Tetragonal Ni5AlSe2 from first principles

The starting structure is a guess, made by putting other elements into another crystal's structure, and relaxing or resizing it with learned potentials.

Structure relaxed by r2SCAN+D3(BJ) in the program VASP. Relaxed separately: rev-vdW-DF2 (VASP).

Computing times, on virtual CPUs of a shared Intel Xeon server
Method | k-points | One run
r2SCAN+D3(BJ) (VASP) | 10×10×10 | not given
rev-vdW-DF2 (VASP) | 10×10×10 | not given
r2SCAN+rVV10 (VASP) | 10×10×10 | not given
TASK (VASP) | 10×10×10 | not given
HSE06+D3(BJ) (VASP) | 8×8×8 | not given
PBEsol+DMFT (w2dynamics) | 10×10×10 | 11 min on 8 CPUs
One run is the wall time to compute the 8-atom cell from scratch, at fixed geometry with those k-points, plus any analysis of its bands, orbitals and charges, which differs between methods. HSE06+D3(BJ) (VASP) takes its exact exchange from every second k-point along each axis. DMFT's k-points and times are for primitive cells, which can have fewer atoms, and one run covers its bands and all the iterations of its loop.

The properties listed below are for a state with no moment on Ni. Optical values are for the mean permittivity over polarisations, from direct transitions, broadened by 0.1 eV or more, and lack excitons, local fields and phonons. They have a k-mesh of their own (14×14×14), which can leave them a few per cent off. Free electrons have Gaussian fillings of 0.2 eV here, and an assumed damping of 0.1 eV. In tests on known metals, the reflectance of orange or red light was typically 5 points off, but up to 30 in coloured ones such as copper and gold. In tests on known crystals, the index and extinction at 193 nm were typically 0.1 off, and at times 0.6.

The crystal is tetragonal (I4/mmm). Its primitive cell in extended XYZ format, in Å:
8
Lattice="0 -3.5376 0 -3.5376 0 0 1.7688 -1.7688 -9.064" pbc="T T T"
Al -1.769 -1.769 0
Ni 0 0 0
Ni -1.769 -3.538 -7.311
Ni 0 -1.769 -1.753
Ni 0 -1.769 -7.311
Ni -1.769 -3.538 -1.753
Se -1.769 -1.769 -5.839
Se 0 -3.538 -3.225

At 0 K, rev-vdW-DF2 finds no imaginary vibration at the zone centre.

Formation energy (eV/atom): r2SCAN+D3(BJ) gives −0.437, rev-vdW-DF2 gives −0.419
Volume per atom (Å³): r2SCAN+D3(BJ) gives 14.18, rev-vdW-DF2 gives 14.51
Reflectance at 589 nm (%): r2SCAN+D3(BJ) gives 58.6, rev-vdW-DF2 gives 62.4
Refractive index at 589 nm: r2SCAN+D3(BJ) gives 2.76, rev-vdW-DF2 gives 2.44
Extinction coefficient at 193 nm: r2SCAN+D3(BJ) gives 1.57, rev-vdW-DF2 gives 1.62

It has no band gap in r2SCAN+D3(BJ), and the states at the Fermi level are mainly Ni d. It has none in HSE06+D3(BJ) either. Dynamical mean-field theory (PBEsol+DMFT in w2dynamics; U = 8.5 eV and J = 0.93 eV on Ni d; a static U of 3 eV on Se p) describes the paramagnet at 600 K. Such results depend on U and J, and some true Mott insulators stay metals. The paramagnet is a Fermi liquid. It has a mass enhancement of 1.4 and no large unscreened d moment.